Relaxed structures from a DFT study of the Ti-terminated C49 TiSi2(010) / 3.2 O atoms per nm² / Si2-terminated C49 TiSi2(010) junction

They can include metastable forms and reference structures, such as a clean host or a free molecule. Learned potentials proposed many of the starting structures, and made any amorphous part.

The stack (O2Si63Ti34), relaxed in r2SCAN under constraints:
99
Lattice="7.9037 0 0 0.0685 7.9546 0 0 0 35" pbc="T T F"
Ti 6.33 0.795 6.5
Ti 3.182 2.386 6.5
Ti 0.034 3.977 6.5
Ti 4.79 5.568 6.5
Ti 1.642 7.159 6.5
Si 3.952 0 7.106
Si 0.804 1.591 7.106
Si 5.56 3.182 7.106
Si 2.412 4.773 7.106
Si 7.168 6.364 7.106
Si 0 0 8.683
Si 4.756 1.591 8.683
Si 1.608 3.182 8.683
Si 6.364 4.773 8.683
Si 3.216 6.364 8.683
Ti 2.378 0.795 9.289
Ti 7.134 2.386 9.289
Ti 3.986 3.977 9.289
Ti 0.838 5.568 9.289
Ti 5.594 7.159 9.289
Si 3.954 0.008 11.313
Si 6.33 0.798 11.266
Si 0.805 1.592 11.282
Si 3.182 2.384 11.283
Si 5.557 3.174 11.323
Si 0.035 3.979 11.284
Si 2.412 4.781 11.313
Si 4.791 5.563 11.287
Si 7.163 6.353 11.311
Si 1.645 7.158 11.271
Ti 0.086 7.946 13.215
Ti 1.588 3.195 13.268
Ti 6.334 4.74 13.29
Ti 3.256 6.373 13.256
Ti 4.771 1.588 13.357
Si 2.316 0.822 13.883
Si 7.196 2.358 13.895
Si 5.686 7.165 13.943
Si 3.867 3.952 13.991
Si 0.821 5.611 14.04
O 4.78 1.6 15.412
Si 4.754 5.583 15.378
Si 1.541 7.414 15.528
Si 0.154 3.756 15.561
Ti 3.95 0.034 16.039
Ti 5.539 3.2 16.062
Ti 2.375 4.927 16.081
Ti 7.105 6.22 16.058
O 0.107 0.112 16.384
Si 1.582 3.169 17.941
Si 3.941 4.004 18.03
Si 7.888 0.056 18.092
Si 2.441 0.88 18.067
Si 7.116 2.482 18.055
Si 6.321 4.806 18.094
Si 0.814 5.588 18.104
Si 3.198 6.401 18.066
Si 5.557 7.195 18.057
Si 4.746 1.652 18.165
Ti 1.636 7.245 20.033
Ti 6.343 0.849 20.058
Ti 3.17 2.46 20.107
Ti 7.935 4.023 20.064
Ti 4.785 5.622 20.078
Si 3.95 0.067 20.645
Si 5.558 3.237 20.644
Si 2.401 4.843 20.628
Si 0.806 1.657 20.67
Si 7.166 6.417 20.661
Si 7.902 0.061 22.245
Si 4.753 1.652 22.241
Si 1.606 3.256 22.235
Si 6.354 4.829 22.234
Si 3.213 6.425 22.225
Ti 2.373 0.856 22.84
Ti 7.132 2.448 22.838
Ti 3.982 4.04 22.842
Ti 0.833 5.634 22.835
Ti 5.594 7.222 22.839
Si 3.947 0.062 24.839
Si 6.325 0.858 24.831
Si 0.8 1.653 24.839
Si 3.178 2.449 24.831
Si 5.556 3.244 24.839
Si 7.934 4.04 24.831
Si 2.408 4.835 24.839
Si 4.786 5.631 24.831
Si 7.164 6.426 24.839
Si 1.638 7.222 24.831
Ti 7.899 0.062 26.819
Ti 4.752 1.653 26.819
Ti 1.604 3.244 26.819
Ti 6.36 4.835 26.819
Ti 3.212 6.426 26.819
Si 2.374 0.858 27.425
Si 7.129 2.449 27.425
Si 3.982 4.04 27.425
Si 0.834 5.631 27.425
Si 5.59 7.222 27.425

The stack (O2Si63Ti34), relaxed in r2SCAN under constraints:
99
Lattice="7.9037 0 0 0.0685 7.9546 0 0 0 35" pbc="T T F"
Ti 6.33 0.795 6.5
Ti 3.182 2.386 6.5
Ti 0.034 3.977 6.5
Ti 4.79 5.568 6.5
Ti 1.642 7.159 6.5
Si 3.952 0 7.106
Si 0.804 1.591 7.106
Si 5.56 3.182 7.106
Si 2.412 4.773 7.106
Si 7.168 6.364 7.106
Si 0 0 8.683
Si 4.756 1.591 8.683
Si 1.608 3.182 8.683
Si 6.364 4.773 8.683
Si 3.216 6.364 8.683
Ti 2.378 0.795 9.289
Ti 7.134 2.386 9.289
Ti 3.986 3.977 9.289
Ti 0.838 5.568 9.289
Ti 5.594 7.159 9.289
Si 6.328 0.798 11.273
Si 0.807 1.592 11.307
Si 3.183 2.387 11.278
Si 5.56 3.187 11.273
Si 0.04 3.983 11.26
Si 2.419 4.764 11.313
Si 4.79 5.57 11.281
Si 7.165 6.376 11.319
Si 1.644 7.156 11.292
Si 4.017 7.94 11.314
Ti 6.35 4.79 13.238
Ti 0.002 0.027 13.316
Ti 4.759 1.58 13.256
Ti 1.622 3.188 13.324
Ti 3.193 6.327 13.281
Si 7.103 2.405 13.561
Si 4.069 3.938 13.939
Si 2.493 0.802 13.983
Si 0.731 5.553 13.973
Si 5.567 7.127 13.985
Si 6.164 1.078 15.435
O 1.623 3.191 15.362
Si 1.661 7.14 15.387
Si 4.949 5.34 15.576
Ti 0.905 1.594 16.012
Ti 2.429 4.759 16.029
Ti 7.152 6.551 16.042
Ti 4.038 7.859 16.046
O 6.924 2.417 16.309
Si 7.902 0.032 18.049
Si 2.383 0.821 18.021
Si 4.664 1.607 17.991
Si 7.101 2.456 18.024
Si 4.028 3.965 17.953
Si 6.335 4.873 17.982
Si 0.825 5.583 17.972
Si 3.203 6.378 18.049
Si 1.617 3.206 18.134
Si 5.577 7.207 18.063
Ti 6.295 0.861 20
Ti 7.89 4.025 20.02
Ti 4.766 5.587 20.029
Ti 1.617 7.195 20.039
Ti 3.155 2.405 20.069
Si 3.928 0.028 20.61
Si 0.773 1.63 20.628
Si 5.521 3.222 20.637
Si 2.381 4.802 20.606
Si 7.134 6.411 20.608
Si 7.871 0.038 22.202
Si 4.726 1.62 22.205
Si 1.574 3.222 22.203
Si 6.334 4.816 22.199
Si 3.184 6.398 22.196
Ti 2.346 0.83 22.816
Ti 7.1 2.424 22.813
Ti 3.955 4.013 22.811
Ti 0.805 5.607 22.813
Ti 5.564 7.196 22.811
Si 3.92 0.037 24.81
Si 6.297 0.832 24.802
Si 0.772 1.628 24.81
Si 3.15 2.423 24.802
Si 5.528 3.218 24.81
Si 7.906 4.014 24.802
Si 2.38 4.809 24.81
Si 4.758 5.605 24.802
Si 7.136 6.4 24.81
Si 1.61 7.196 24.802
Ti 7.871 0.037 26.79
Ti 4.724 1.628 26.79
Ti 1.576 3.218 26.79
Ti 6.332 4.809 26.79
Ti 3.184 6.4 26.79
Si 2.346 0.832 27.397
Si 7.102 2.423 27.397
Si 3.954 4.014 27.397
Si 0.806 5.605 27.397
Si 5.562 7.196 27.397

The stack (O2Si63Ti34), relaxed in r2SCAN under constraints:
99
Lattice="7.9037 0 0 0.0685 7.9546 0 0 0 35" pbc="T T F"
Ti 6.33 0.795 6.5
Ti 3.182 2.386 6.5
Ti 0.034 3.977 6.5
Ti 4.79 5.568 6.5
Ti 1.642 7.159 6.5
Si 3.952 0 7.106
Si 0.804 1.591 7.106
Si 5.56 3.182 7.106
Si 2.412 4.773 7.106
Si 7.168 6.364 7.106
Si 0 0 8.683
Si 4.756 1.591 8.683
Si 1.608 3.182 8.683
Si 6.364 4.773 8.683
Si 3.216 6.364 8.683
Ti 2.378 0.795 9.289
Ti 7.134 2.386 9.289
Ti 3.986 3.977 9.289
Ti 0.838 5.568 9.289
Ti 5.594 7.159 9.289
Si 3.952 0 11.318
Si 6.33 0.802 11.282
Si 0.804 1.59 11.285
Si 3.185 2.379 11.271
Si 5.561 3.182 11.309
Si 7.93 3.984 11.271
Si 2.415 4.772 11.307
Si 4.79 5.572 11.28
Si 7.171 6.368 11.308
Si 1.645 7.152 11.281
Ti 1.588 3.177 13.222
Ti 4.744 1.59 13.287
Ti 6.325 4.793 13.251
Ti 3.242 6.37 13.281
Ti 0.093 7.954 13.268
Si 7.149 2.367 13.946
Si 2.357 0.817 13.964
Si 3.918 3.904 13.989
Si 0.853 5.529 14.016
Si 5.695 7.253 14.042
Si 4.826 5.554 15.326
Si 0.178 3.741 15.512
Si 1.473 7.377 15.556
Ti 2.491 4.954 16.05
Ti 5.641 3.267 16.064
Ti 7.186 6.185 16.083
Ti 3.939 7.803 16.08
O 4.713 1.576 16.247
O 1.554 3.098 16.376
Si 7.898 0.01 17.913
Si 4.751 1.547 18.011
Si 5.617 7.085 18.046
Si 2.331 0.674 18.067
Si 7.109 2.336 18.075
Si 1.6 3.124 18.081
Si 4.019 4.008 18.075
Si 6.383 4.751 18.086
Si 0.843 5.556 18.105
Si 3.225 6.327 18.121
Ti 6.316 0.738 20.022
Ti 3.165 2.336 19.958
Ti 7.935 3.907 20.027
Ti 4.781 5.527 20.075
Ti 1.626 7.114 20.059
Si 0.789 1.534 20.644
Si 5.549 3.125 20.621
Si 2.407 4.72 20.641
Si 7.162 6.31 20.606
Si 4.003 7.911 20.623
Si 4.745 1.541 22.215
Si 1.597 3.128 22.222
Si 6.354 4.723 22.201
Si 3.21 6.316 22.212
Si 7.959 7.892 22.209
Ti 2.368 0.748 22.798
Ti 7.122 2.333 22.799
Ti 3.973 3.92 22.801
Ti 0.829 5.512 22.799
Ti 5.584 7.11 22.803
Si 6.32 0.743 24.795
Si 0.794 1.538 24.803
Si 3.172 2.334 24.795
Si 5.55 3.129 24.803
Si 7.928 3.925 24.795
Si 2.402 4.72 24.803
Si 4.78 5.516 24.795
Si 7.158 6.311 24.803
Si 1.632 7.106 24.795
Si 4.01 7.902 24.803
Ti 4.746 1.538 26.783
Ti 1.598 3.129 26.783
Ti 6.354 4.72 26.783
Ti 3.206 6.311 26.783
Ti 7.962 7.902 26.783
Si 2.368 0.743 27.389
Si 7.124 2.334 27.389
Si 3.976 3.925 27.389
Si 0.828 5.516 27.389
Si 5.584 7.106 27.389

The stack (O2Si65Ti35), relaxed in r2SCAN under constraints:
102
Lattice="7.9037 0 0 0.0685 7.9546 0 0 0 35" pbc="T T F"
Ti 6.33 0.795 6.5
Ti 3.182 2.386 6.5
Ti 0.034 3.977 6.5
Ti 4.79 5.568 6.5
Ti 1.642 7.159 6.5
Si 3.952 0 7.106
Si 0.804 1.591 7.106
Si 5.56 3.182 7.106
Si 2.412 4.773 7.106
Si 7.168 6.364 7.106
Si 0 0 8.683
Si 4.756 1.591 8.683
Si 1.608 3.182 8.683
Si 6.364 4.773 8.683
Si 3.216 6.364 8.683
Ti 2.378 0.795 9.289
Ti 7.134 2.386 9.289
Ti 3.986 3.977 9.289
Ti 0.838 5.568 9.289
Ti 5.594 7.159 9.289
Si 3.944 0.004 11.27
Si 6.324 0.796 11.256
Si 0.807 1.585 11.283
Si 3.181 2.384 11.261
Si 5.564 3.192 11.276
Si 0.042 3.978 11.258
Si 2.412 4.769 11.275
Si 4.786 5.57 11.257
Si 7.172 6.364 11.278
Si 1.644 7.157 11.26
Ti 3.224 6.351 13.236
Ti 4.744 1.596 13.265
Ti 1.624 3.178 13.278
Ti 6.372 4.781 13.259
Ti 0.084 7.95 13.277
Si 7.141 2.394 13.796
Si 5.551 7.159 13.819
Si 3.997 3.974 13.864
Si 0.872 5.602 13.917
Si 2.364 0.769 13.956
Si 6.317 0.821 15.33
Si 7.93 3.966 15.381
Si 4.757 5.565 15.442
Si 3.225 2.398 15.464
Si 1.665 7.138 15.548
Ti 7.039 6.327 15.894
Ti 3.974 0.035 16.124
Ti 0.882 1.712 16.131
Ti 5.583 3.171 16.123
Ti 2.494 4.744 16.127
O 0.469 7.682 16.763
O 7.682 5.551 17.642
Si 4.022 3.987 18.14
Si 3.328 6.404 18.095
Si 5.61 7.229 18.141
Si 2.566 0.855 18.224
Si 4.866 1.626 18.154
Si 7.219 2.438 18.161
Si 1.692 3.157 18.19
Si 6.336 4.692 18.208
Si 0.25 0.161 18.405
Si 1.205 5.444 18.495
Ti 6.441 0.775 20.144
Ti 4.912 5.573 20.141
Ti 3.301 2.393 20.198
Ti 1.796 7.168 20.215
Ti 0.163 3.893 20.286
Si 5.672 3.163 20.803
Si 7.3 6.328 20.781
Si 4.153 7.953 20.796
Si 0.935 1.568 20.854
Si 2.542 4.752 20.855
Si 4.879 1.576 22.393
Si 1.737 3.159 22.424
Si 6.489 4.753 22.374
Si 3.351 6.353 22.394
Si 0.186 7.918 22.398
Ti 2.503 0.773 22.99
Ti 7.258 2.355 22.991
Ti 4.117 3.962 22.99
Ti 0.963 5.549 22.99
Ti 5.721 7.141 22.984
Si 6.455 0.774 24.985
Si 0.929 1.569 24.993
Si 3.307 2.365 24.985
Si 5.685 3.16 24.993
Si 0.159 3.955 24.985
Si 2.537 4.751 24.993
Si 4.915 5.546 24.985
Si 7.293 6.342 24.993
Si 1.768 7.137 24.985
Si 4.146 7.933 24.993
Ti 4.881 1.569 26.974
Ti 1.733 3.16 26.974
Ti 6.489 4.751 26.974
Ti 3.341 6.342 26.974
Ti 0.194 7.933 26.974
Si 2.503 0.774 27.58
Si 7.259 2.365 27.58
Si 4.111 3.955 27.58
Si 0.963 5.546 27.58
Si 5.719 7.137 27.58

The stack (O2Si63Ti34), relaxed in r2SCAN under constraints:
99
Lattice="7.9037 0 0 0.0685 7.9546 0 0 0 35" pbc="T T F"
Ti 6.33 0.795 6.5
Ti 3.182 2.386 6.5
Ti 0.034 3.977 6.5
Ti 4.79 5.568 6.5
Ti 1.642 7.159 6.5
Si 3.952 0 7.106
Si 0.804 1.591 7.106
Si 5.56 3.182 7.106
Si 2.412 4.773 7.106
Si 7.168 6.364 7.106
Si 0 0 8.683
Si 4.756 1.591 8.683
Si 1.608 3.182 8.683
Si 6.364 4.773 8.683
Si 3.216 6.364 8.683
Ti 2.378 0.795 9.289
Ti 7.134 2.386 9.289
Ti 3.986 3.977 9.289
Ti 0.838 5.568 9.289
Ti 5.594 7.159 9.289
Si 6.341 0.797 11.275
Si 0.809 1.593 11.314
Si 3.183 2.383 11.282
Si 5.556 3.185 11.31
Si 7.927 3.976 11.286
Si 2.404 4.757 11.315
Si 4.782 5.568 11.276
Si 7.17 6.371 11.305
Si 1.652 7.16 11.266
Si 4.022 7.947 11.287
Ti 0.054 0.016 13.321
Ti 4.751 1.592 13.259
Ti 1.583 3.171 13.292
Ti 6.343 4.799 13.282
Ti 3.202 6.352 13.285
Si 5.633 7.211 13.727
Si 0.842 5.561 13.819
Si 2.444 0.8 13.854
Si 7.024 2.381 14.01
Si 3.985 3.911 13.99
O 0.024 0.016 15.382
Si 0.035 4.018 15.394
O 3.31 6.442 15.397
Si 4.847 5.8 15.517
Si 3.338 2.119 15.58
Ti 0.805 1.605 16.021
Ti 2.424 4.72 16.021
Ti 5.551 3.327 16.061
Ti 7.205 6.409 16.056
Si 4.753 1.609 17.941
Si 5.547 7.192 17.947
Si 2.383 0.794 17.977
Si 7.114 2.393 18.011
Si 0.845 5.611 18.023
Si 1.599 3.205 18.054
Si 3.987 4.028 18.06
Si 6.373 4.802 18.08
Si 3.192 6.385 18.136
Si 7.898 0.026 18.153
Ti 3.185 2.387 20.028
Ti 6.306 0.821 20.067
Ti 0.035 3.999 20.058
Ti 4.785 5.6 20.069
Ti 1.642 7.171 20.102
Si 0.797 1.611 20.632
Si 5.554 3.203 20.628
Si 2.415 4.782 20.647
Si 7.162 6.388 20.632
Si 3.942 0.017 20.665
Si 7.893 0.021 22.225
Si 4.749 1.617 22.226
Si 1.599 3.197 22.227
Si 6.358 4.792 22.219
Si 3.21 6.376 22.239
Ti 2.372 0.816 22.839
Ti 7.124 2.407 22.84
Ti 3.98 3.992 22.841
Ti 0.831 5.585 22.842
Ti 5.587 7.179 22.841
Si 3.944 0.019 24.837
Si 6.322 0.814 24.829
Si 0.796 1.61 24.837
Si 3.174 2.405 24.829
Si 5.552 3.2 24.837
Si 7.93 3.996 24.829
Si 2.405 4.791 24.837
Si 4.783 5.587 24.829
Si 7.16 6.382 24.837
Si 1.635 7.178 24.829
Ti 7.896 0.019 26.818
Ti 4.748 1.61 26.818
Ti 1.6 3.2 26.818
Ti 6.356 4.791 26.818
Ti 3.209 6.382 26.818
Si 2.37 0.814 27.424
Si 7.126 2.405 27.424
Si 3.978 3.996 27.424
Si 0.831 5.587 27.424
Si 5.587 7.178 27.424

The stack (O2Si63Ti34), relaxed in r2SCAN under constraints:
99
Lattice="7.9037 0 0 0.0685 7.9546 0 0 0 35" pbc="T T F"
Ti 6.33 0.795 6.5
Ti 3.182 2.386 6.5
Ti 0.034 3.977 6.5
Ti 4.79 5.568 6.5
Ti 1.642 7.159 6.5
Si 3.952 0 7.106
Si 0.804 1.591 7.106
Si 5.56 3.182 7.106
Si 2.412 4.773 7.106
Si 7.168 6.364 7.106
Si 0 0 8.683
Si 4.756 1.591 8.683
Si 1.608 3.182 8.683
Si 6.364 4.773 8.683
Si 3.216 6.364 8.683
Ti 2.378 0.795 9.289
Ti 7.134 2.386 9.289
Ti 3.986 3.977 9.289
Ti 0.838 5.568 9.289
Ti 5.594 7.159 9.289
Si 6.325 0.797 11.272
Si 0.811 1.582 11.314
Si 3.189 2.384 11.278
Si 5.559 3.188 11.282
Si 0.04 3.982 11.284
Si 2.41 4.767 11.339
Si 4.778 5.579 11.289
Si 7.171 6.37 11.303
Si 1.639 7.143 11.31
Si 4.015 7.948 11.324
Ti 4.736 1.605 13.248
Ti 6.313 4.811 13.212
Ti 1.626 3.186 13.327
Ti 3.207 6.371 13.316
Ti 0.077 7.938 13.263
Si 7.11 2.389 13.803
Si 2.37 0.787 14.01
Si 4.038 4.042 13.989
Si 5.621 7.24 13.997
Si 0.727 5.451 14.221
O 0.925 4.1 15.269
O 7.062 2.022 15.467
Si 3.393 2.364 15.495
Si 5.114 5.637 15.575
Si 1.501 7.216 15.655
Ti 4.054 7.935 16.127
Ti 0.976 1.839 16.186
Ti 5.723 3.238 16.183
Ti 2.607 4.812 16.161
Si 0.134 0.119 18.042
Si 6.542 4.888 18.046
Si 5.777 7.245 18.034
Si 4.919 1.652 18.103
Si 0.984 5.678 18.086
Si 2.531 0.892 18.152
Si 1.771 3.291 18.191
Si 4.161 4.054 18.178
Si 3.37 6.444 18.155
Si 7.296 2.516 18.26
Ti 4.969 5.67 20.122
Ti 1.774 7.251 20.11
Ti 6.478 0.877 20.153
Ti 3.346 2.475 20.152
Ti 0.19 4.094 20.178
Si 4.101 0.085 20.7
Si 0.955 1.689 20.716
Si 5.722 3.277 20.714
Si 2.577 4.873 20.712
Si 7.32 6.465 20.736
Si 0.157 0.099 22.308
Si 4.911 1.681 22.295
Si 1.765 3.28 22.304
Si 6.513 4.868 22.31
Si 3.373 6.461 22.299
Ti 2.534 0.89 22.906
Ti 7.288 2.482 22.911
Ti 4.142 4.072 22.909
Ti 0.994 5.667 22.909
Ti 5.747 7.255 22.911
Si 4.106 0.096 24.91
Si 6.484 0.891 24.902
Si 0.958 1.687 24.91
Si 3.336 2.482 24.902
Si 5.714 3.278 24.91
Si 0.188 4.073 24.902
Si 2.566 4.869 24.91
Si 4.944 5.664 24.902
Si 7.322 6.46 24.91
Si 1.797 7.255 24.902
Ti 0.154 0.096 26.89
Ti 4.91 1.687 26.89
Ti 1.762 3.278 26.89
Ti 6.518 4.869 26.89
Ti 3.37 6.46 26.89
Si 2.532 0.891 27.496
Si 7.288 2.482 27.496
Si 4.14 4.073 27.496
Si 0.993 5.664 27.496
Si 5.748 7.255 27.496

The stack (O2Si65Ti35), relaxed in r2SCAN under constraints:
102
Lattice="7.9037 0 0 0.0685 7.9546 0 0 0 35" pbc="T T F"
Ti 6.33 0.795 6.5
Ti 3.182 2.386 6.5
Ti 0.034 3.977 6.5
Ti 4.79 5.568 6.5
Ti 1.642 7.159 6.5
Si 3.952 0 7.106
Si 0.804 1.591 7.106
Si 5.56 3.182 7.106
Si 2.412 4.773 7.106
Si 7.168 6.364 7.106
Si 0 0 8.683
Si 4.756 1.591 8.683
Si 1.608 3.182 8.683
Si 6.364 4.773 8.683
Si 3.216 6.364 8.683
Ti 2.378 0.795 9.289
Ti 7.134 2.386 9.289
Ti 3.986 3.977 9.289
Ti 0.838 5.568 9.289
Ti 5.594 7.159 9.289
Si 6.315 0.796 11.247
Si 0.782 1.61 11.254
Si 3.158 2.372 11.295
Si 5.563 3.195 11.264
Si 7.929 3.994 11.292
Si 2.404 4.749 11.297
Si 4.792 5.568 11.263
Si 7.172 6.384 11.283
Si 1.642 7.171 11.309
Si 4.012 7.939 11.277
Ti 4.811 1.608 13.216
Ti 7.78 0.047 13.271
Ti 6.382 4.874 13.302
Ti 3.236 6.229 13.303
Ti 1.581 3.201 13.354
Si 4.128 3.951 13.829
Si 7.02 2.529 13.996
Si 0.847 5.63 14.047
Si 5.557 7.181 14.024
Si 2.771 0.506 14.054
O 1.296 1.237 14.133
O 2.167 2.953 15.442
Si 3.629 2.189 15.516
Si 4.771 5.515 15.536
Si 6.312 0.85 15.568
Si 7.815 4.083 15.571
Si 1.682 7.065 15.803
Ti 0.784 1.598 16.249
Ti 5.615 3.239 16.33
Ti 2.38 4.775 16.349
Ti 7.129 6.427 16.28
Ti 4.039 7.839 16.352
Si 0.012 0.024 18.288
Si 2.386 0.817 18.284
Si 4.767 1.589 18.323
Si 7.134 2.392 18.308
Si 1.592 3.186 18.347
Si 3.987 3.97 18.301
Si 6.369 4.796 18.304
Si 0.837 5.586 18.302
Si 3.224 6.342 18.335
Si 5.601 7.162 18.326
Ti 6.342 0.799 20.31
Ti 3.19 2.386 20.309
Ti 0.037 3.988 20.313
Ti 4.801 5.568 20.319
Ti 1.647 7.171 20.299
Si 3.959 0.004 20.906
Si 0.81 1.6 20.916
Si 5.567 3.184 20.904
Si 2.417 4.78 20.909
Si 7.178 6.371 20.915
Si 0.006 0.008 22.493
Si 4.761 1.598 22.487
Si 1.612 3.192 22.493
Si 6.369 4.778 22.488
Si 3.221 6.373 22.488
Ti 2.383 0.804 23.089
Ti 7.139 2.394 23.09
Ti 3.991 3.985 23.088
Ti 0.844 5.577 23.089
Ti 5.599 7.167 23.089
Si 3.956 0.01 25.092
Si 6.334 0.806 25.084
Si 0.808 1.601 25.092
Si 3.186 2.397 25.084
Si 5.564 3.192 25.092
Si 0.038 3.987 25.084
Si 2.416 4.783 25.092
Si 4.794 5.578 25.084
Si 7.172 6.374 25.092
Si 1.646 7.169 25.084
Ti 0.004 0.01 27.072
Ti 4.76 1.601 27.072
Ti 1.612 3.192 27.072
Ti 6.368 4.783 27.072
Ti 3.22 6.374 27.072
Si 2.382 0.806 27.678
Si 7.138 2.397 27.678
Si 3.99 3.987 27.678
Si 0.842 5.578 27.678
Si 5.598 7.169 27.678

The stack (O2Si63Ti34), relaxed in r2SCAN under constraints:
99
Lattice="7.9037 0 0 0.0685 7.9546 0 0 0 35" pbc="T T F"
Ti 6.33 0.795 6.5
Ti 3.182 2.386 6.5
Ti 0.034 3.977 6.5
Ti 4.79 5.568 6.5
Ti 1.642 7.159 6.5
Si 3.952 0 7.106
Si 0.804 1.591 7.106
Si 5.56 3.182 7.106
Si 2.412 4.773 7.106
Si 7.168 6.364 7.106
Si 0 0 8.683
Si 4.756 1.591 8.683
Si 1.608 3.182 8.683
Si 6.364 4.773 8.683
Si 3.216 6.364 8.683
Ti 2.378 0.795 9.289
Ti 7.134 2.386 9.289
Ti 3.986 3.977 9.289
Ti 0.838 5.568 9.289
Ti 5.594 7.159 9.289
Si 6.336 0.793 11.256
Si 0.806 1.599 11.294
Si 3.188 2.388 11.286
Si 5.563 3.167 11.291
Si 7.933 3.987 11.288
Si 2.394 4.775 11.312
Si 4.786 5.563 11.284
Si 7.162 6.355 11.308
Si 1.638 7.157 11.269
Si 4.018 7.953 11.299
Ti 0.011 0.001 13.241
Ti 4.812 1.551 13.277
Ti 1.603 3.199 13.331
Ti 6.351 4.744 13.287
Ti 3.211 6.395 13.264
Si 2.333 0.787 13.81
Si 3.932 4.014 13.809
Si 7.213 2.377 13.877
Si 5.681 7.154 13.866
Si 0.805 5.6 14.018
O 3.004 3.293 15.054
O 4.987 1.531 15.308
Si 4.746 5.685 15.398
Si 1.438 7.477 15.536
Si 7.904 3.824 15.597
Ti 3.901 0.157 15.992
Ti 5.378 3.248 16.04
Ti 2.342 4.913 16.029
Ti 7.129 6.332 16.037
Si 7.807 0.116 17.902
Si 2.258 0.918 17.926
Si 7.018 2.454 17.938
Si 1.494 3.264 17.935
Si 3.875 4.07 18.044
Si 6.257 4.862 18.026
Si 3.131 6.481 18.024
Si 5.519 7.27 17.979
Si 4.624 1.692 18.117
Si 0.746 5.659 18.055
Ti 6.234 0.883 20.027
Ti 3.059 2.486 20.044
Ti 7.838 4.046 19.987
Ti 4.683 5.671 20.019
Ti 1.532 7.279 19.99
Si 3.844 0.101 20.587
Si 0.696 1.683 20.61
Si 5.452 3.273 20.587
Si 2.299 4.878 20.59
Si 7.069 6.451 20.58
Si 7.796 0.089 22.177
Si 4.649 1.687 22.178
Si 1.5 3.281 22.181
Si 6.257 4.867 22.171
Si 3.11 6.463 22.176
Ti 2.269 0.889 22.789
Ti 7.028 2.483 22.786
Ti 3.878 4.076 22.787
Ti 0.73 5.663 22.783
Ti 5.489 7.254 22.787
Si 3.845 0.096 24.785
Si 6.223 0.891 24.777
Si 0.697 1.686 24.785
Si 3.075 2.482 24.777
Si 5.453 3.277 24.785
Si 7.831 4.073 24.777
Si 2.305 4.868 24.785
Si 4.683 5.664 24.777
Si 7.061 6.459 24.785
Si 1.535 7.255 24.777
Ti 7.797 0.096 26.765
Ti 4.649 1.686 26.765
Ti 1.501 3.277 26.765
Ti 6.257 4.868 26.765
Ti 3.109 6.459 26.765
Si 2.271 0.891 27.371
Si 7.027 2.482 27.371
Si 3.879 4.073 27.371
Si 0.731 5.664 27.371
Si 5.487 7.255 27.371

The stack (O2Si63Ti34), relaxed in r2SCAN under constraints:
99
Lattice="7.9037 0 0 0.0685 7.9546 0 0 0 35" pbc="T T F"
Ti 6.33 0.795 6.5
Ti 3.182 2.386 6.5
Ti 0.034 3.977 6.5
Ti 4.79 5.568 6.5
Ti 1.642 7.159 6.5
Si 3.952 0 7.106
Si 0.804 1.591 7.106
Si 5.56 3.182 7.106
Si 2.412 4.773 7.106
Si 7.168 6.364 7.106
Si 0 0 8.683
Si 4.756 1.591 8.683
Si 1.608 3.182 8.683
Si 6.364 4.773 8.683
Si 3.216 6.364 8.683
Ti 2.378 0.795 9.289
Ti 7.134 2.386 9.289
Ti 3.986 3.977 9.289
Ti 0.838 5.568 9.289
Ti 5.594 7.159 9.289
Si 3.954 0.002 11.301
Si 6.327 0.797 11.273
Si 0.8 1.589 11.313
Si 3.177 2.382 11.275
Si 5.561 3.175 11.298
Si 0.036 3.976 11.276
Si 2.403 4.767 11.299
Si 4.794 5.578 11.265
Si 7.175 6.366 11.28
Si 1.649 7.161 11.27
Ti 7.899 0.018 13.238
Ti 4.724 1.578 13.258
Ti 1.597 3.158 13.298
Ti 6.37 4.787 13.28
Ti 3.237 6.381 13.256
Si 0.878 5.587 13.707
Si 3.995 3.992 13.867
Si 5.656 7.188 13.934
Si 7.099 2.353 13.968
Si 2.302 0.677 14.106
Si 3.212 2.375 15.398
Si 7.827 4.191 15.45
Si 4.823 5.596 15.434
Si 6.533 0.612 15.62
Ti 4.052 0.052 16.025
Ti 0.823 1.81 16.039
Ti 5.538 3.131 15.962
Ti 2.453 4.725 15.998
O 0.478 5.481 16.501
Si 2.401 0.812 17.946
Si 5.619 7.305 17.928
Si 0.042 0.242 17.98
Si 4.806 1.718 18.019
Si 3.965 4.018 18.001
O 6.284 5.743 18.018
Si 3.252 6.41 17.952
Si 7.135 2.63 18.051
Si 1.678 3.228 18.069
Si 0.091 5.635 18.145
Ti 4.913 5.615 19.928
Ti 1.653 7.176 19.935
Ti 6.388 0.843 19.997
Ti 3.248 2.41 20.016
Ti 0.177 3.988 20.102
Si 4.014 0.015 20.515
Si 5.657 3.234 20.511
Si 0.88 1.603 20.574
Si 2.523 4.812 20.552
Si 7.241 6.41 20.684
Si 4.827 1.631 22.107
Si 1.698 3.217 22.147
Si 3.291 6.413 22.133
Si 0.083 0.051 22.2
Si 6.434 4.789 22.176
Ti 2.459 0.833 22.772
Ti 7.203 2.417 22.777
Ti 4.065 4.023 22.758
Ti 0.919 5.612 22.775
Ti 5.66 7.202 22.772
Si 4.028 0.039 24.77
Si 6.406 0.835 24.762
Si 0.881 1.63 24.77
Si 3.259 2.426 24.762
Si 5.637 3.221 24.77
Si 0.111 4.016 24.762
Si 2.489 4.812 24.77
Si 4.867 5.607 24.762
Si 7.245 6.403 24.77
Si 1.719 7.198 24.762
Ti 0.077 0.039 26.75
Ti 4.833 1.63 26.75
Ti 1.685 3.221 26.75
Ti 6.441 4.812 26.75
Ti 3.293 6.403 26.75
Si 2.455 0.835 27.357
Si 7.21 2.426 27.357
Si 4.063 4.016 27.357
Si 0.915 5.607 27.357
Si 5.671 7.198 27.357
